Relaxed crystal structures

EuLuAgS3 (C2/m), relaxed in r2SCAN:
{"group": "C2/m", "cell": {"a": 17.024, "b": 3.878, "c": 8.249, "beta": 103.57}, "sites": [["Ag", "4i", 0.0224, 0, 0.7133], ["Eu", "4i", 0.3662, 0, 0.9288], ["Lu", "4i", 0.3345, 0, 0.4131], ["S", "2a", 0, 0, 0], ["S", "2d", 0, 0.5, 0.5], ["S", "4i", 0.1725, 0, 0.362], ["S", "4i", 0.1822, 0, 0.8202]]}

Eu2SiS4 (P21/m), relaxed in r2SCAN:
{"group": "P2_1/m", "cell": {"a": 6.449, "b": 6.622, "c": 7.939, "beta": 92.93}, "sites": [["Eu", "2e", 0.3021, 0.75, 0.5411], ["Eu", "2e", 0.726, 0.75, 0.0915], ["Si", "2e", 0.1998, 0.25, 0.2977], ["S", "2e", 0.1428, 0.25, 0.5564], ["S", "2e", 0.9233, 0.25, 0.1422], ["S", "4f", 0.3872, -0.0008, 0.2392]]}

EuMgF4 (Cmcm), relaxed in r2SCAN:
{"group": "Cmcm", "cell": {"a": 4.039, "b": 14.459, "c": 5.515}, "sites": [["Eu", "4c", 0, 0.3394, 0.25], ["Mg", "4c", 0, 0.0911, 0.25], ["F", "4a", 0, 0, 0], ["F", "4c", 0, 0.599, 0.25], ["F", "8f", 0, 0.1886, 0.0023]]}

LiEuF3 (Pm-3m), relaxed in r2SCAN:
{"group": "Pm-3m", "cell": {"a": 3.82}, "sites": [["Eu", "1a", 0, 0, 0], ["Li", "1b", 0.5, 0.5, 0.5], ["F", "3c", 0, 0.5, 0.5]]}

LiEuH3 (Pm-3m), relaxed in HSE06:
{"group": "Pm-3m", "cell": {"a": 3.752}, "sites": [["Eu", "1a", 0, 0, 0], ["Li", "1b", 0.5, 0.5, 0.5], ["H", "3c", 0, 0.5, 0.5]]}

LiEuBeF5 (P3), relaxed in r2SCAN:
{"group": "P3", "cell": {"a": 4.818, "c": 4.337}, "sites": [["Eu", "1a", 0, 0, 0.5], ["Li", "1b", "1/3", "2/3", 0.0144], ["Be", "1c", "2/3", "1/3", 0.0854], ["F", "1b", "1/3", "2/3", 0.4634], ["F", "1c", "2/3", "1/3", 0.4367], ["F", "3d", 0.3402, 0.0545, -0.0216]]}

EuB2O3F2 (P21), relaxed in r2SCAN:
{"group": "P2_1", "cell": {"a": 4.497, "b": 4.405, "c": 9.494, "beta": 84.45}, "sites": [["Eu", "2a", 0.2991, 0.602, 0.3773], ["F", "2a", 0.7789, 0.6027, 0.4896], ["F", "2a", 0.6329, 0.1334, 0.2915], ["O", "2a", 0.5372, 0.7622, 0.1231], ["O", "2a", 0.0351, -0.1445, 0.1866], ["O", "2a", 0.8127, 0.2199, 0.0518], ["B", "2a", 0.7528, -0.0106, 0.1534], ["B", "2a", 0.2554, 0.7861, 0.0788]]}

EuB2O3F2 (P63cm), relaxed in r2SCAN:
{"group": "P6_3cm", "cell": {"a": 4.461, "c": 9.178}, "sites": [["Eu", "2a", 0, 0, 0.295], ["B", "4b", "1/3", "2/3", 0.0423], ["F", "4b", "1/3", "2/3", 0.2094], ["O", "6c", 0.3857, 0, -0.0006]]}

EuB2O3F2 (P21), relaxed in r2SCAN:
{"group": "P2_1", "cell": {"a": 4.377, "b": 4.205, "c": 8.625, "beta": 88.63}, "sites": [["Eu", "2a", 0.2679, 0.92, 0.347], ["F", "2a", 0.7615, 0.9049, 0.5009], ["F", "2a", 0.7196, 0.3635, 0.3006], ["O", "2a", 0.1414, 0.3851, 0.1357], ["O", "2a", 0.7677, 0.8017, 0.1434], ["O", "2a", 0.636, 0.2997, 0.0308], ["B", "2a", 0.826, 0.4668, 0.1499], ["B", "2a", 0.6754, 0.9406, 0.0017]]}
